Relaxed surfaces of SrPt2InGe (P4/nmm)

Miller indices refer to the conventional cell with roughly a = 4.5 Å, c = 10.8 Å. A slab's termination, or an adsorbate's site, needn't be the most stable one. Unless it was free, the lattice is the bulk crystal's, which may come from another functional.

A (100) slab (6 Ge, 6 In, 12 Pt and 6 Sr atoms), relaxed in r2SCAN with the first 10 atoms held:
30
Lattice="4.4614 0 0 0 10.6668 0 0 0 26.5536" pbc="T T F"
Pt 3.346 0 12.161
Ge 1.115 1.224 12.161
Pt 1.115 3.691 12.161
In 3.346 5.333 12.161
Sr 1.115 8.157 12.161
Pt 1.115 0 14.392
Sr 3.346 2.51 14.392
In 1.115 5.333 14.392
Pt 3.346 6.976 14.392
Ge 3.346 9.443 14.392
Ge 1.115 1.082 7.607
In 3.346 5.139 7.551
Pt 1.115 3.544 7.802
Sr 1.115 8.268 7.785
Pt 3.346 0.099 8.041
Pt 3.346 6.911 9.793
Sr 3.346 2.526 9.936
In 1.115 5.306 9.882
Ge 3.346 9.359 10.028
Pt 1.115 10.631 9.964
Ge 1.115 1.307 16.526
Pt 3.346 0.036 16.59
Sr 1.115 8.141 16.618
In 3.346 5.361 16.671
Pt 1.115 3.756 16.761
Pt 1.115 10.568 18.512
Sr 3.346 2.398 18.768
Pt 3.346 7.122 18.751
Ge 3.346 9.584 18.947
In 1.115 5.528 19.003

A (101) slab (6 Ge, 6 In, 12 Pt and 6 Sr atoms), relaxed in r2SCAN with the first 12 atoms held:
30
Lattice="4.4614 0 0 0 11.5622 0 0 0 27.6265" pbc="T T F"
Sr 1.115 10.004 11.695
Sr 3.346 4.513 11.816
In 3.346 1.047 12.784
Pt 1.115 6.828 12.784
Ge 3.346 7.957 13.257
Pt 1.115 2.562 13.418
Pt 3.346 10.233 14.208
Ge 1.115 4.838 14.37
In 1.115 0.186 14.842
Pt 3.346 5.967 14.842
Sr 1.115 8.283 15.811
Sr 3.346 2.791 15.932
Sr 3.346 6.365 7.928
In 3.346 2.792 8.61
Pt 1.115 8.572 9.008
Ge 3.346 9.696 9.001
Pt 1.115 4.307 9.24
Pt 3.346 0.388 10.079
Ge 1.115 6.499 10.326
In 1.115 1.88 10.636
Pt 3.346 7.698 10.728
Pt 1.115 5.097 16.898
In 3.346 10.915 16.991
Ge 3.346 6.296 17.301
Pt 1.115 0.845 17.548
Pt 3.346 8.489 18.386
Ge 1.115 3.099 18.625
Pt 3.346 4.223 18.619
In 1.115 10.003 19.017
Sr 1.115 6.431 19.699

A (112) slab (8 Ge, 8 In, 16 Pt and 8 Sr atoms), relaxed in r2SCAN with the first 20 atoms held:
40
Lattice="6.3094 0 0 0 12.3931 0 0 0 25.0146" pbc="T T F"
Ge 3.155 9.432 10.415
Pt 3.155 3.595 10.628
In 1.577 1.378 11.15
In 4.732 1.378 11.15
Pt 1.577 7.575 11.15
Pt 4.732 7.575 11.15
Sr 0 10.538 11.07
Sr 0 4.612 11.23
Pt 3.155 11.555 11.671
Ge 3.155 5.718 11.884
Ge 0 7.825 13.131
Pt 0 1.989 13.344
Sr 3.155 8.932 13.785
Sr 3.155 3.006 13.945
Pt 1.577 5.969 13.865
Pt 4.732 5.969 13.865
In 1.577 12.165 13.865
In 4.732 12.165 13.865
Pt 0 9.948 14.386
Ge 0 4.112 14.599
Ge 0 11.007 7.777
In 1.614 2.916 8.329
In 4.696 2.916 8.329
Pt 0 5.067 8.265
Sr 3.155 12.024 8.308
Sr 3.155 6.299 8.45
Pt 1.454 9.224 8.649
Pt 4.856 9.224 8.649
Pt 0 0.752 8.956
Ge 0 7.291 9.181
Ge 3.155 6.253 15.833
Pt 3.155 0.398 16.059
Pt 1.701 4.32 16.365
Pt 4.608 4.32 16.365
Sr 0 7.244 16.565
Sr 0 1.52 16.707
Pt 3.155 8.476 16.75
In 1.541 10.627 16.685
In 4.768 10.627 16.685
Ge 3.155 2.536 17.237

A (201) slab (10 Ge, 10 In, 20 Pt and 10 Sr atoms), relaxed in r2SCAN with the first 18 atoms held:
50
Lattice="4.4614 0 0 0 21.795 0 0 0 26.3174" pbc="T T F"
Ge 3.346 10.954 11.226
Sr 1.115 1.315 11.489
Pt 3.346 13.369 11.731
In 3.346 4.079 12.067
In 1.115 14.976 12.067
Pt 1.115 5.687 12.403
Sr 3.346 17.74 12.645
Ge 1.115 8.101 12.908
Pt 3.346 9.299 13.159
Pt 1.115 20.197 13.159
Ge 3.346 21.395 13.409
Sr 1.115 11.756 13.672
Pt 3.346 2.014 13.914
In 1.115 3.622 14.25
In 3.346 14.52 14.25
Pt 1.115 16.128 14.587
Sr 3.346 6.386 14.828
Ge 1.115 18.542 15.092
In 3.346 5.097 7.659
Pt 1.115 6.605 8.23
Ge 1.115 9.072 8.416
Sr 3.346 18.777 8.472
Ge 3.346 0.456 8.902
Pt 3.346 9.943 9.026
Pt 1.115 21.169 9.135
Sr 1.115 12.532 9.351
Pt 3.346 2.853 9.576
In 1.115 4.408 9.819
In 3.346 15.431 9.752
Pt 1.115 17.022 10.153
Sr 3.346 7.232 10.465
Ge 1.115 19.376 10.804
Pt 1.115 9.724 10.96
Pt 3.346 20.652 10.997
Pt 1.115 8.845 15.32
Pt 3.346 19.772 15.357
Ge 3.346 10.12 15.513
Sr 1.115 0.469 15.853
Pt 3.346 12.475 16.164
In 3.346 3.293 16.498
In 1.115 14.065 16.565
Pt 1.115 4.848 16.741
Sr 3.346 16.964 16.966
Pt 3.346 8.328 17.182
Pt 1.115 19.553 17.291
Ge 1.115 7.245 17.416
Sr 1.115 10.719 17.846
Ge 3.346 20.425 17.902
Pt 3.346 1.096 18.088
In 1.115 2.605 18.658

A (111) slab (16 Ge, 16 In, 32 Pt and 16 Sr atoms), relaxed in r2SCAN:
80
Lattice="6.3094 0 0 0 22.247 0 0 0 27.5007" pbc="T T F"
In 1.619 4.114 7.625
In 4.691 4.114 7.625
Ge 3.155 10.583 8.103
Ge 0 22.045 8.298
Sr 0 11.842 8.393
Sr 3.155 0.881 8.484
Pt 0 2.181 8.715
Pt 3.155 12.883 8.784
Pt 3.155 5.25 9.616
Pt 1.721 9.273 9.599
Pt 4.589 9.273 9.599
Pt 1.453 20.622 9.659
Pt 4.856 20.622 9.659
Sr 0 6.547 9.892
Pt 0 16.531 9.905
Sr 3.155 17.757 9.879
In 1.596 14.42 10.393
In 4.713 14.42 10.393
Ge 3.155 7.502 10.543
Ge 0 18.833 10.524
In 1.564 3.294 10.714
In 4.745 3.294 10.714
Ge 0 10.026 11.172
Ge 3.155 21.274 11.299
Sr 3.155 11.333 11.43
Pt 0 12.469 11.62
Sr 0 0.288 11.65
Pt 3.155 1.41 11.925
Pt 1.566 8.341 12.354
Pt 4.743 8.341 12.354
Pt 1.569 19.541 12.379
Pt 4.741 19.541 12.379
Pt 3.155 15.528 12.452
Pt 0 4.363 12.703
Sr 0 16.601 12.912
Sr 3.155 5.453 13.062
Ge 3.155 17.838 13.308
Ge 0 6.69 13.408
In 1.587 13.55 13.587
In 4.722 13.55 13.587
In 1.568 2.434 13.914
In 4.742 2.434 13.914
Ge 3.155 9.294 14.093
Ge 0 20.394 14.193
Sr 0 10.531 14.438
Sr 3.155 21.63 14.589
Pt 3.155 11.621 14.798
Pt 0 0.456 15.049
Pt 1.588 7.643 15.147
Pt 4.721 7.643 15.147
Pt 1.586 18.69 15.122
Pt 4.723 18.69 15.122
Pt 0 14.574 15.576
Pt 3.155 3.516 15.881
Sr 3.155 15.696 15.85
Sr 0 4.651 16.071
Ge 0 16.957 16.202
Ge 3.155 5.958 16.329
In 1.59 12.69 16.786
In 4.719 12.69 16.786
Ge 0 8.482 16.958
Ge 3.155 19.398 16.976
In 1.558 1.564 17.108
In 4.751 1.564 17.108
Sr 3.155 9.438 17.608
Sr 0 20.474 17.622
Pt 3.155 21.7 17.596
Pt 1.701 17.609 17.841
Pt 4.608 17.609 17.841
Pt 1.434 6.711 17.901
Pt 4.875 6.711 17.901
Pt 0 10.735 17.885
Pt 0 3.102 18.717
Pt 3.155 13.803 18.786
Sr 0 15.103 19.017
Sr 3.155 4.142 19.108
Ge 3.155 16.186 19.203
Ge 0 5.401 19.398
In 1.536 11.87 19.875
In 4.773 11.87 19.875

A (102) slab (6 Ge, 6 In, 12 Pt and 6 Sr atoms), relaxed in r2SCAN with the first 13 atoms held:
30
Lattice="4.4614 0 0 0 13.9067 0 0 0 25.666" pbc="T T F"
In 3.346 0.513 11.122
Pt 3.346 7.466 11.122
Sr 3.346 4.11 11.223
Pt 3.346 11.728 11.779
Pt 1.115 1.773 12.176
Sr 1.115 9.391 12.732
Pt 1.115 6.035 12.833
In 1.115 12.988 12.833
Ge 3.346 6.974 13.618
Ge 1.115 3.665 13.759
Pt 3.346 4.603 14.544
In 3.346 11.557 14.544
Sr 3.346 1.247 14.645
In 3.346 3.504 7.592
Sr 3.346 7.033 8.034
Pt 3.346 0.865 8.495
Pt 1.115 4.709 8.656
In 1.115 2.023 9.349
Sr 1.115 12.275 9.289
Pt 1.115 8.84 9.7
Ge 3.346 9.85 10.113
Ge 1.115 6.438 10.383
Pt 3.346 8.867 15.216
Pt 1.115 12.804 15.563
Sr 1.115 6.596 16.139
Pt 1.115 3.224 16.26
In 1.115 10.136 16.316
Ge 3.346 4.141 17.006
Ge 1.115 0.75 17.209
Pt 3.346 1.763 17.483

A (103) slab (8 Ge, 8 In, 16 Pt and 8 Sr atoms), relaxed in r2SCAN with the first 20 atoms held:
40
Lattice="4.4614 0 0 0 17.1149 0 0 0 25.132" pbc="T T F"
In 3.346 2.452 10.481
Pt 1.115 11.009 10.481
Pt 3.346 16.798 10.586
Ge 1.115 8.502 10.914
Sr 1.115 14.318 11.053
Sr 3.346 5.956 11.299
Ge 3.346 11.772 11.438
Pt 1.115 3.476 11.765
In 1.115 0.707 11.871
Pt 3.346 9.265 11.871
Pt 1.115 7.52 13.261
In 3.346 16.078 13.261
Pt 3.346 13.309 13.367
Ge 1.115 5.013 13.694
Sr 1.115 10.829 13.833
Sr 3.346 2.467 14.079
Ge 3.346 8.283 14.218
Pt 1.115 17.101 14.546
Pt 3.346 5.776 14.651
In 1.115 14.333 14.651
In 3.346 5.994 7.641
Pt 3.346 3.232 7.955
Ge 1.115 11.912 8.149
Pt 1.115 14.366 8.12
Sr 1.115 0.666 8.25
Sr 3.346 9.366 8.528
Ge 3.346 15.255 8.623
In 1.115 4.209 9.025
Pt 1.115 6.951 8.996
Pt 3.346 12.673 9.063
Pt 1.115 4.112 16.069
Pt 3.346 9.834 16.136
In 3.346 12.576 16.107
Ge 1.115 1.53 16.509
Sr 1.115 7.419 16.604
Sr 3.346 16.119 16.882
Pt 3.346 2.419 17.012
Ge 3.346 4.873 16.983
Pt 1.115 13.553 17.177
In 1.115 10.791 17.491
